Relaxed crystal structures

RbMnCl4 (R-3), relaxed in r2SCAN:
{"group": "R-3", "cell": {"a": 14.177, "c": 8.642}, "sites": [["Rb", "9d", 0.5, 0, 0.5], ["Mn", "9e", 0.5, 0, 0], ["Cl", "18f", 0.8135, 0.907, 0.1781], ["Cl", "18f", 0.744, 0.755, 0.483]]}

CsMnBr2Cl2 (R-3), relaxed in r2SCAN:
{"group": "R-3", "cell": {"a": 15.168, "c": 9.191}, "sites": [["Cs", "9d", 0.5, 0, 0.5], ["Mn", "9e", 0.5, 0, 0], ["Cl", "18f", 0.802, 0.9008, 0.1839], ["Br", "18f", 0.7474, 0.7587, 0.4845]]}

RbMnBrCl3 (R3), relaxed in r2SCAN:
{"group": "R3", "cell": {"a": 14.554, "c": 8.799}, "sites": [["Rb", "9b", 0.4999, -0.0039, 0.5], ["Mn", "9b", 0.6689, 0.8422, 0.3358], ["Cl", "9b", 0.8091, 0.9136, 0.1778], ["Cl", "9b", 0.1932, 0.0988, 0.8241], ["Cl", "9b", 0.2562, 0.2496, 0.5232], ["Br", "9b", 0.7531, 0.7606, 0.4826]]}
